Relaxed surfaces of Ba2NiMoO6 (Fm-3m)

Miller indices refer to the conventional cell with roughly a = 8.1 Å. A slab's termination, or an adsorbate's site, needn't be the most stable one. Unless it was free, the lattice is the bulk crystal's, which may come from another functional.

A (111) slab (16 Ba, 8 Mo, 8 Ni and 48 O atoms), relaxed in r2SCAN+U:
80
Lattice="5.7049 0 0 0 9.8812 0 0 0 34.4321" pbc="T T F"
Ni 0 6.599 8.447
O 1.492 5.706 9.001
O 4.213 5.706 9.001
O 0 8.325 9.014
Ba 0 3.21 9.059
O 2.852 3.41 9.142
O 1.345 0.775 9.188
O 4.36 0.775 9.188
Ba 2.852 8.346 9.169
Mo 0 0.07 10.176
Mo 2.852 4.886 10.175
O 1.47 4.181 11.293
O 4.235 4.181 11.293
O 2.852 6.54 11.265
O 1.366 9.052 11.34
O 4.339 9.052 11.34
O 0 1.6 11.352
Ba 2.852 1.621 11.368
Ba 0 6.627 11.512
Ni 2.852 8.225 12.528
Ni 0 3.303 12.567
Ba 2.852 4.947 13.711
Ba 0 9.877 13.684
O 2.852 0.082 13.77
O 1.493 2.448 13.761
O 4.212 2.448 13.761
O 0 5.011 13.781
O 1.364 7.36 13.794
O 4.341 7.36 13.794
Mo 2.852 1.651 14.874
Mo 0 6.584 14.919
O 1.489 0.868 15.987
O 4.216 0.868 15.987
O 2.852 3.225 15.995
O 1.362 5.793 16.015
O 4.343 5.793 16.015
O 0 8.158 16.007
Ba 2.852 8.245 16.032
Ba 0 3.284 16.055
Ni 0 0.01 17.209
Ni 2.852 4.931 17.223
O 0 1.716 18.437
Ba 2.852 1.656 18.377
O 1.363 4.073 18.445
O 4.342 4.073 18.445
Ba 0 6.577 18.4
O 2.852 6.664 18.425
O 1.49 9.029 18.417
O 4.215 9.029 18.417
Mo 2.852 8.238 19.513
Mo 0 3.29 19.558
O 1.489 7.462 20.638
O 4.216 7.462 20.638
O 1.36 2.493 20.671
O 4.345 2.493 20.671
O 0 4.858 20.662
Ba 2.852 4.945 20.748
O 2.852 9.811 20.651
Ba 0 9.875 20.722
Ni 2.852 1.638 21.865
Ni 0 6.597 21.904
Ba 2.852 8.195 22.92
O 1.382 0.76 23.139
O 4.322 0.76 23.139
Ba 0 3.32 23.064
O 2.852 3.341 23.08
O 1.487 5.77 23.092
O 4.218 5.77 23.092
O 0 8.282 23.167
Mo 0 0.055 24.257
Mo 2.852 4.871 24.256
O 1.508 4.166 25.244
O 4.197 4.166 25.244
O 0 1.53 25.29
Ba 0 6.476 25.264
Ba 2.852 1.73 25.373
O 2.852 6.496 25.418
O 1.36 9.115 25.431
O 4.345 9.115 25.431
Ni 2.852 8.223 25.986

A (111) slab (8 Ba, 4 Mo, 4 Ni and 24 O atoms), relaxed in r2SCAN+U with the first 20 atoms held:
40
Lattice="5.7049 0 0 -2.8525 4.9406 0 0 0 33.2676" pbc="T T F"
Ni 0 3.294 12.558
Ba 0 0 13.723
O 2.852 0.074 13.775
O 1.491 2.433 13.775
O 4.214 2.433 13.775
Mo 2.852 1.647 14.887
O 1.491 0.861 15.999
O 4.214 0.861 15.999
O 2.852 3.219 15.999
Ba 0 3.294 16.052
Ni 0 0 17.216
Ba 2.852 1.647 18.381
O 0 1.721 18.433
O -1.362 4.08 18.433
O 1.362 4.08 18.433
Mo 0 3.294 19.545
Ba 0 0 20.71
O -1.362 2.507 20.657
O 1.362 2.507 20.657
O 0 4.866 20.657
Ni 2.852 1.647 8.437
O 1.349 0.779 8.987
O 4.356 0.779 8.987
O 2.852 3.383 8.987
Ba 0 3.294 9.144
Mo 0 0 10.166
O 0 1.595 11.272
O -1.471 4.143 11.272
O 1.471 4.143 11.272
Ba 2.852 1.647 11.524
Ni 2.852 1.647 21.911
O 1.389 0.802 23.033
O 4.316 0.802 23.033
O 2.852 3.337 23.033
Ba 0 3.294 23.074
Mo 0 0 24.397
O 0 1.57 25.257
Ba 2.852 1.647 25.328
O -1.493 4.155 25.257
O 1.493 4.155 25.257

A (110) slab (16 Ba, 8 Mo, 8 Ni and 48 O atoms), relaxed in r2SCAN+U:
80
Lattice="9.8812 0 0 -3.2937 9.3161 0 0 0 27.0811" pbc="T T F"
O 5.745 1.136 7.996
O 7.43 3.522 7.996
O -0.843 5.794 7.996
O 0.843 8.18 7.996
Mo 4.941 0 9.08
Mo -1.647 4.658 9.08
O 3.304 1.158 9.264
Ba 8.113 1.251 9.309
Ba 5.062 3.407 9.309
O -0.01 3.5 9.264
O 6.598 5.816 9.264
Ba 1.525 5.909 9.309
Ba -1.525 8.065 9.309
O 3.284 8.158 9.264
Ni 1.647 2.329 9.548
Ni 4.941 6.987 9.548
O 0.754 1.066 10.662
O 5.738 1.128 10.67
O 7.437 3.53 10.67
O 2.539 3.592 10.662
O 4.048 5.724 10.662
O -0.849 5.786 10.67
O 0.849 8.188 10.67
O 5.833 8.25 10.662
Mo 0 0 12.134
Ba 3.359 1.118 12.057
O 8.316 1.107 12.116
Ni 6.587 2.329 12.112
Ba -0.066 3.54 12.057
O 4.859 3.551 12.116
Mo 3.294 4.658 12.134
O 1.728 5.765 12.116
Ba 6.653 5.776 12.057
Ni 0 6.987 12.112
O -1.728 8.209 12.116
Ba 3.228 8.198 12.057
O 0.795 1.124 13.413
O 2.499 3.534 13.413
O 4.088 5.782 13.413
O 5.793 8.192 13.413
O 5.735 1.124 13.668
O 7.44 3.534 13.668
O -0.852 5.782 13.668
O 0.852 8.192 13.668
Mo 4.941 0 14.947
Mo -1.647 4.658 14.947
O 3.375 1.107 14.965
Ba 8.3 1.118 15.025
Ni 1.647 2.329 14.969
Ba 4.875 3.54 15.025
O -0.082 3.551 14.965
Ba 1.712 5.776 15.025
O 6.669 5.765 14.965
Ni 4.941 6.987 14.969
Ba -1.712 8.198 15.025
O 3.212 8.209 14.965
O 0.798 1.128 16.411
O 5.695 1.066 16.419
O 2.496 3.53 16.411
O 7.48 3.592 16.419
O -0.892 5.724 16.419
O 4.091 5.786 16.411
O 0.892 8.25 16.419
O 5.79 8.188 16.411
Ni 6.587 2.329 17.533
Ni 0 6.987 17.533
O 8.244 1.158 17.817
Ba 3.172 1.251 17.772
Ba 0.122 3.407 17.772
O 4.93 3.5 17.817
O 1.657 5.816 17.817
Ba 6.466 5.909 17.772
Ba 3.415 8.065 17.772
O -1.657 8.158 17.817
Mo 0 0 18.001
Mo 3.294 4.658 18.001
O 0.804 1.136 19.085
O 2.489 3.522 19.085
O 4.098 5.794 19.085
O 5.783 8.18 19.085

A (331) slab (12 Ba, 6 Mo, 6 Ni and 36 O atoms), relaxed in r2SCAN+U with the first 21 atoms held:
60
Lattice="5.7049 0 0 2.8525 12.4335 0 0 0 27.7057" pbc="T T F"
Ni 2.852 0.654 12.002
O 1.491 4.893 12.402
O 4.214 4.893 12.402
O 5.705 11.036 12.486
Ba 2.852 11.125 12.465
Mo 5.705 9.162 12.927
Ba 2.852 7.198 13.39
O 5.705 7.287 13.369
O 1.362 0.996 13.453
O 4.343 0.996 13.453
Ni 5.705 5.235 13.853
O 5.705 3.183 14.336
Ba 2.852 3.272 14.316
O 4.343 9.474 14.253
O 7.067 9.474 14.253
Mo 5.705 1.309 14.778
Ba 5.705 11.779 15.241
O 2.852 11.868 15.22
O 1.491 5.577 15.304
O 4.214 5.577 15.304
Ni 2.852 9.816 15.704
O 4.26 12.01 8.026
O 7.15 12.01 8.026
Ba 2.852 1.826 8.75
O 5.705 1.72 8.834
Mo 2.852 12.356 9.052
O 2.852 10.319 9.738
Ba 5.705 10.601 9.67
O 1.504 4.295 9.785
O 4.201 4.295 9.785
Ni 2.852 8.561 10.43
O 1.391 0.224 10.641
O 4.314 0.224 10.641
Ba 5.705 6.328 10.646
O 2.852 6.565 10.652
Mo 2.852 4.561 10.944
Ba 5.705 2.547 11.357
O 2.852 2.707 11.512
O 4.371 8.804 11.633
O 7.038 8.804 11.633
Ba 5.705 8.025 16.059
O 1.305 1.646 16.222
O 4.4 1.646 16.222
O 2.852 7.707 16.303
Mo 2.852 5.853 16.616
Ba 5.705 3.995 16.952
O 2.852 3.923 17.075
O 4.331 10.178 17.152
O 7.078 10.178 17.152
Ni 2.852 1.928 17.286
O 2.852 0.059 18.043
O 1.481 6.093 18
O 4.224 6.093 18
Ba 2.852 12.302 17.978
Mo 5.705 10.654 18.636
Ni 5.705 6.819 18.847
Ba 2.852 8.695 18.917
O 5.705 8.613 19.031
O 4.317 10.818 19.722
O 7.093 10.818 19.722

A (210) slab (24 Ba, 12 Mo, 12 Ni and 72 O atoms), relaxed in r2SCAN+U with the first 60 atoms held:
120
Lattice="9.8812 0 0 3.2937 14.73 0 0 0 27.4043" pbc="T T F"
O 10.742 4.804 11.345
O 7.448 12.169 11.345
O 7.374 1.188 11.427
Mo 6.587 2.946 11.427
O 5.801 4.704 11.427
Ni 4.941 6.628 11.427
O 4.08 8.553 11.427
Mo 3.294 10.311 11.427
O 12.389 12.069 11.427
Ni 11.528 13.993 11.427
O 2.433 1.088 11.508
O 9.021 8.453 11.508
Ba 4.941 0 12.329
O 8.16 3.649 12.288
Ba 3.294 3.682 12.329
Ba 1.647 7.365 12.329
O 4.866 11.014 12.288
Ba 9.881 11.047 12.329
O 0.074 0.033 12.369
O 6.662 7.398 12.369
O 5.801 2.594 13.149
O 2.507 9.959 13.149
Mo 1.647 0.736 13.231
O 0.861 2.495 13.231
Ni 9.881 4.419 13.231
O 9.021 6.343 13.231
Mo 8.234 8.101 13.231
O 7.448 9.86 13.231
Ni 6.587 11.784 13.231
O 5.727 13.708 13.231
O 4.08 6.244 13.312
O 10.667 13.609 13.312
O 3.219 1.44 14.092
Ba 8.234 1.473 14.133
Ba 6.587 5.155 14.133
Ba 4.941 8.838 14.133
O 9.807 8.805 14.092
Ba 3.294 12.52 14.133
O 1.721 5.189 14.173
O 8.309 12.554 14.173
O 5.801 0.285 15.035
O 0.861 0.385 14.953
Ni 4.941 2.209 15.035
O 4.08 4.134 15.035
Mo 3.294 5.892 15.035
O 2.507 7.65 15.035
O 7.448 7.75 14.953
Ni 11.528 9.574 15.035
O 10.667 11.499 15.035
Mo 9.881 13.257 15.035
O 9.021 4.034 15.116
O 5.727 11.399 15.116
Ba 1.647 2.946 15.937
O 4.866 6.595 15.896
Ba 9.881 6.628 15.937
Ba 8.234 10.311 15.937
Ba 6.587 13.993 15.937
O 11.454 13.96 15.896
O 6.662 2.979 15.978
O 3.368 10.344 15.978
O 2.584 5.576 8.05
O 9.172 12.941 8.05
O 9.972 4.459 8.819
O 6.679 11.824 8.819
Ba 6.706 0.589 8.912
Ba 4.903 4.602 8.913
Ba 3.412 7.954 8.912
Ba 11.49 11.967 8.913
Mo 1.579 5.133 9.5
O 5.741 6.986 9.541
Mo 8.166 12.497 9.5
O 12.328 14.351 9.542
O 2.482 3.308 9.606
O 10.707 7.008 9.607
O 9.07 10.673 9.606
O 7.413 14.373 9.606
O 7.28 3.256 9.705
O 3.987 10.621 9.705
Ni 3.368 1.512 9.876
Ni 9.955 8.877 9.876
O 5.011 2.24 10.51
Ba 9.847 2.218 10.483
Ba 8.211 5.862 10.482
Ba 6.553 9.583 10.483
O 11.599 9.605 10.51
Ba 4.918 13.227 10.482
O 3.226 5.863 10.568
O 9.814 13.228 10.568
Ni 0.057 0.023 16.707
Ni 6.644 7.388 16.707
O 8.999 1.872 16.808
O 7.393 5.456 16.81
O 2.582 5.563 16.807
O 5.705 9.237 16.809
O 4.1 12.821 16.81
O 9.169 12.929 16.807
Mo 8.261 3.692 16.955
Mo 4.967 11.057 16.955
O 4.244 1.896 17.082
O 10.832 9.261 17.082
Ba 6.582 0.835 17.663
Ba 5.014 4.349 17.657
O 9.827 4.388 17.657
Ba 3.288 8.2 17.663
Ba 11.602 11.714 17.657
O 6.533 11.753 17.657
O 1.609 0.711 17.822
O 8.196 8.076 17.823
O 7.336 3.28 18.448
Ni 1.51 5.149 18.392
O 4.043 10.645 18.448
Ni 8.097 12.514 18.392
O 2.605 3.276 18.522
O 10.797 7.104 18.498
O 9.193 10.641 18.522
O 7.503 14.469 18.498
Mo 3.075 1.392 18.623
Mo 9.663 8.757 18.623
O 3.158 1.376 20.318
O 9.746 8.741 20.318
